Relaxed surfaces of HfNiB2O6 (R-3)

Miller indices refer to the conventional cell with roughly a = 4.7 Å, c = 14.9 Å. A slab's termination, or an adsorbate's site, needn't be the most stable one. Unless it was free, the lattice is the bulk crystal's, which may come from another functional.

A (01-12) slab (12 B, 6 Hf, 6 Ni and 36 O atoms), relaxed in r2SCAN+U:
60
Lattice="4.7313 0 0 0 11.3718 0 0 0 25.8141" pbc="T T F"
O 3.493 0.081 7.726
O 3.493 5.767 7.726
B 2.204 0.031 8.094
B 2.204 5.716 8.094
O 1.387 1.158 8.304
O 1.386 6.844 8.304
O 1.593 4.527 8.509
O 1.593 10.213 8.509
Ni 2.339 2.792 9.341
Hf 4.721 5.661 9.271
Ni 2.339 8.478 9.342
Hf 4.721 11.347 9.271
O 4.059 3.773 9.975
O 4.059 9.458 9.975
O 3.161 1.091 10.198
O 3.161 6.777 10.198
O 1.014 0.483 11.101
B 4.725 3.238 11.065
O 1.373 3.274 11.094
O 1.014 6.168 11.101
B 4.725 8.923 11.065
O 1.373 8.96 11.094
B 2.387 0.505 11.173
B 2.387 6.191 11.173
O 4.038 2.742 12.146
O 4.038 8.428 12.146
O 3.048 5.543 12.196
O 3.048 11.228 12.196
Ni 0 0.874 12.907
Hf 2.366 3.717 12.907
Ni 0 6.56 12.907
Hf 2.365 9.403 12.907
O 1.683 1.892 13.618
O 1.683 7.578 13.618
O 0.694 4.693 13.668
O 0.694 10.379 13.668
B 2.345 1.244 14.641
B 2.345 6.929 14.642
O 3.717 1.266 14.713
B 0.006 4.197 14.749
O 3.358 4.161 14.721
O 3.717 6.952 14.713
O 3.358 9.847 14.721
B 0.006 9.883 14.749
O 1.57 0.658 15.616
O 1.57 6.344 15.616
O 0.672 3.662 15.839
O 0.672 9.348 15.839
Hf 0.011 1.774 16.543
Ni 2.392 4.643 16.473
Hf 0.011 7.459 16.543
Ni 2.392 10.329 16.473
O 3.138 2.908 17.305
O 3.139 8.594 17.305
O 3.345 0.591 17.51
O 3.345 6.277 17.51
B 2.527 1.718 17.721
B 2.528 7.404 17.721
O 1.238 1.668 18.089
O 1.239 7.354 18.088

A (0001) slab (16 B, 8 Hf, 8 Ni and 48 O atoms), relaxed in r2SCAN+U:
80
Lattice="4.7313 0 0 0 8.1948 0 0 0 34.947" pbc="T T F"
Ni 2.396 6.796 8.079
O 1.564 0.185 8.589
O 4.177 6.707 8.646
O 3.685 1.194 8.696
B 2.348 1.354 8.663
O 1.366 5.349 8.681
B 4.72 5.432 8.713
O 1.71 2.52 8.818
O 3.941 4.36 8.793
Hf 4.719 0.135 10.007
Hf 2.379 3.977 9.99
O 3.022 5.625 11.226
O 0.965 6.84 11.176
B 2.342 6.809 11.239
O 3.041 8.008 11.191
O 0.717 1.553 11.297
O 3.381 2.702 11.283
B 0.023 2.75 11.319
O 0.694 3.937 11.272
Ni 2.381 1.351 12.52
Ni 4.715 5.48 12.452
O 4.063 1.198 13.736
O 1.669 2.909 13.738
B 2.361 4.101 13.698
O 3.738 4.092 13.727
O 1.678 5.296 13.726
O 4.027 7.012 13.715
B 0.004 8.192 13.7
O 1.38 8.171 13.724
Hf 4.728 2.744 14.984
Hf 2.369 6.817 14.976
O 3.04 0.165 16.227
O 0.987 1.38 16.228
O 3.065 2.55 16.235
O 0.682 4.267 16.24
O 3.357 5.472 16.236
O 0.698 6.652 16.228
B 2.364 1.364 16.258
B 0.002 5.465 16.265
Ni 4.729 0.004 17.466
Ni 2.368 4.094 17.481
O 4.032 1.547 18.712
B 0.002 2.733 18.689
O 1.378 2.717 18.719
O 4.057 3.932 18.721
O 1.667 5.64 18.719
B 2.363 6.827 18.682
O 3.74 6.82 18.711
O 1.684 8.025 18.707
Hf 2.369 1.353 19.963
Hf 4.728 5.475 19.971
O 3.359 0.005 21.22
O 0.696 1.188 21.21
O 3.034 2.9 21.211
O 0.986 4.121 21.223
B 2.362 4.101 21.247
O 3.069 5.28 21.232
O 0.687 6.996 21.221
B 0.004 8.192 21.249
Ni 4.716 2.746 22.427
Ni 2.382 6.812 22.495
B 2.343 1.347 23.628
O 1.672 0.16 23.675
O 3.716 1.395 23.664
O 1.648 2.544 23.65
B 0.024 5.483 23.708
O 4.075 6.668 23.721
O 4.056 4.285 23.756
O 1.4 5.452 23.771
Hf 2.378 3.963 24.94
Hf 4.718 0.121 24.958
O 0.655 1.577 26.129
B 2.377 6.861 26.234
O 3.156 7.932 26.154
B 0.018 2.744 26.284
O 3.412 2.904 26.251
O 2.92 5.585 26.301
O 1 6.943 26.266
O 0.802 3.912 26.358
Ni 4.701 5.496 26.868

A (10-14) slab (16 B, 8 Hf, 8 Ni and 48 O atoms), relaxed in r2SCAN+U:
80
Lattice="4.7313 0 0 0 14.7938 0 0 0 24.8945" pbc="T T F"
O 3.19 7.023 7.503
O 3.19 14.42 7.503
O 1.617 3.231 7.57
O 1.617 10.627 7.57
O 1.037 0.435 8.184
B 2.419 0.5 8.198
B 2.322 4.127 8.238
O 3.736 4.213 8.195
O 1.037 7.832 8.184
B 2.419 7.897 8.198
B 2.322 11.524 8.238
O 3.736 11.61 8.195
Ni 0.066 2.389 8.368
Hf 4.662 6.043 8.448
Ni 0.066 9.786 8.368
Hf 4.662 13.44 8.448
O 3.06 1.385 9.085
O 1.689 5.102 9.063
O 3.06 8.782 9.085
O 1.689 12.499 9.063
O 0.691 2.642 10.32
O 4.04 6.336 10.312
O 0.691 10.039 10.32
O 4.04 13.733 10.312
Hf 2.392 1.673 11.01
Hf 2.392 9.07 11.01
O 3.345 3.527 11.05
B 4.723 3.552 11.081
Ni 2.331 5.347 11.051
B 0.011 7.216 11.135
O 1.376 7.228 11.072
O 3.345 10.924 11.05
B 4.723 10.949 11.081
Ni 2.331 12.744 11.051
B 0.011 14.613 11.135
O 1.376 14.625 11.072
O 4.039 0.707 11.897
O 0.658 4.43 11.895
O 4.039 8.104 11.897
O 0.658 11.827 11.895
O 1.708 1.96 13
O 3.058 5.683 12.998
O 1.708 9.357 13
O 3.058 13.08 12.998
Ni 0.035 1.043 13.843
B 2.374 2.838 13.814
O 3.752 2.863 13.844
O 0.989 6.559 13.822
B 2.355 6.571 13.759
Ni 0.035 8.44 13.843
B 2.374 10.235 13.814
O 3.752 10.259 13.844
O 0.989 13.956 13.822
B 2.355 13.968 13.759
Hf 4.705 4.717 13.885
Hf 4.705 12.114 13.885
O 3.057 0.054 14.582
O 1.674 3.748 14.575
O 3.057 7.451 14.582
O 1.674 11.145 14.575
O 0.677 1.288 15.831
O 4.037 5.005 15.809
O 0.677 8.685 15.831
O 4.037 12.401 15.809
Hf 2.435 0.347 16.446
Hf 2.435 7.744 16.446
Ni 2.3 4.001 16.526
Ni 2.3 11.398 16.526
O 3.361 2.177 16.7
B 0.044 2.263 16.656
B 4.678 5.89 16.696
O 1.328 5.955 16.71
O 3.361 9.574 16.7
B 0.044 9.66 16.657
B 4.678 13.287 16.696
O 1.328 13.352 16.71
O 0.749 3.16 17.324
O 0.749 10.556 17.324
O 3.907 6.763 17.392
O 3.907 14.16 17.392

A (10-17) slab (24 B, 12 Hf, 12 Ni and 72 O atoms), relaxed in r2SCAN+U:
120
Lattice="4.7313 0 0 0 21.566 0 0 0 26.5289" pbc="T T F"
O 3.21 7.735 7.415
O 0.908 18.676 7.625
O 1.026 8.497 7.747
B 2.359 8.72 7.819
O 3.434 19.52 7.968
B 0.083 19.638 8.072
Ni 2.399 21.11 8.157
O 3.493 15.896 8.314
O 2.81 9.874 8.444
O 1.653 4.154 8.586
Hf 4.637 7.168 8.626
O 0.584 20.816 8.634
Hf 2.351 17.732 8.713
O 3.745 5.274 8.924
B 2.338 5.227 8.993
O 1.112 16.127 8.965
B 4.515 16.422 9.043
O 3.122 0.843 9.337
O 0.677 11.73 9.345
O 1.688 6.356 9.527
Ni 2.299 14.548 9.538
Ni 0.069 3.714 9.584
O 3.288 12.787 9.684
B 4.671 12.765 9.756
O 4.11 17.517 9.786
O 1.027 1.82 9.915
B 2.393 1.908 9.907
Hf 2.342 10.852 10.045
O 4.015 8.007 10.344
O 0.572 13.871 10.349
O 1.76 18.758 10.398
Hf 0.009 0.17 10.608
O 3.105 2.842 10.593
O 1.331 9.118 10.777
B 4.697 9.123 10.825
B 2.406 19.84 10.962
O 3.771 19.933 10.96
Ni 2.319 7.288 11.26
O 3.979 10.194 11.288
O 3.045 15.347 11.27
O 0.706 4.406 11.411
O 1.673 20.907 11.433
Ni 0.033 18.152 11.536
B 0 5.505 11.849
O 3.356 5.475 11.843
O 0.99 16.343 11.88
B 2.36 16.379 11.881
O 1.662 11.67 12.067
Hf 0.001 14.51 12.226
O 4.06 0.85 12.388
Hf 2.401 3.712 12.396
O 0.664 6.591 12.368
O 3.043 17.407 12.485
B 2.334 12.683 12.652
O 3.718 12.756 12.656
O 1.393 1.919 12.888
B 0.021 1.914 12.968
Ni 4.72 10.979 13.026
O 3.046 8.152 13.075
O 1.644 13.75 13.234
O 0.721 18.947 13.297
Ni 2.376 0.152 13.506
O 4.05 2.978 13.457
O 0.972 9.211 13.643
B 2.344 9.216 13.563
O 3.378 19.941 13.875
B 0.031 20.013 13.879
O 4.052 15.29 14.046
Hf 4.695 7.418 14.136
O 3.036 10.281 14.143
O 1.7 4.539 14.163
Hf 2.364 18.187 14.306
O 0.703 21.026 14.464
B 2.365 5.625 14.682
O 3.74 5.655 14.688
B 0.004 16.317 14.65
O 1.374 16.353 14.652
Ni 2.331 14.545 14.996
O 1.659 6.724 15.121
O 0.692 11.789 15.098
O 3.117 0.937 15.243
Ni 0.046 3.841 15.272
O 4.05 17.35 15.261
O 3.325 12.764 15.571
B 4.69 12.856 15.569
B 2.399 2.008 15.707
O 1.033 2.012 15.755
O 3.992 8.288 15.938
Hf 2.356 10.96 15.923
O 0.605 13.939 16.134
O 3.081 3.123 16.187
O 1.793 18.825 16.183
Hf 0.022 0.279 16.487
B 4.703 9.222 16.624
O 1.337 9.311 16.616
O 2.986 15.18 16.745
B 2.425 19.932 16.776
O 3.807 19.909 16.848
Ni 2.296 7.417 16.947
O 0.676 4.775 17.003
Ni 0.065 18.148 16.993
O 3.974 10.286 17.193
O 1.687 20.967 17.186
B 0.027 5.904 17.537
B 2.581 16.274 17.488
O 3.351 5.857 17.607
O 1.252 16.569 17.566
Hf 0.013 14.965 17.818
Hf 2.458 3.963 17.905
O 0.711 6.976 17.946
O 1.78 11.88 17.897
O 4.285 1.256 18.087
O 3.603 16.801 18.218
Ni 4.697 11.586 18.373
B 2.281 13.058 18.459
O 3.661 13.176 18.563
B 0.004 2.411 18.713
O 1.337 2.635 18.784
O 1.456 14.02 18.906
O 3.884 3.395 19.117
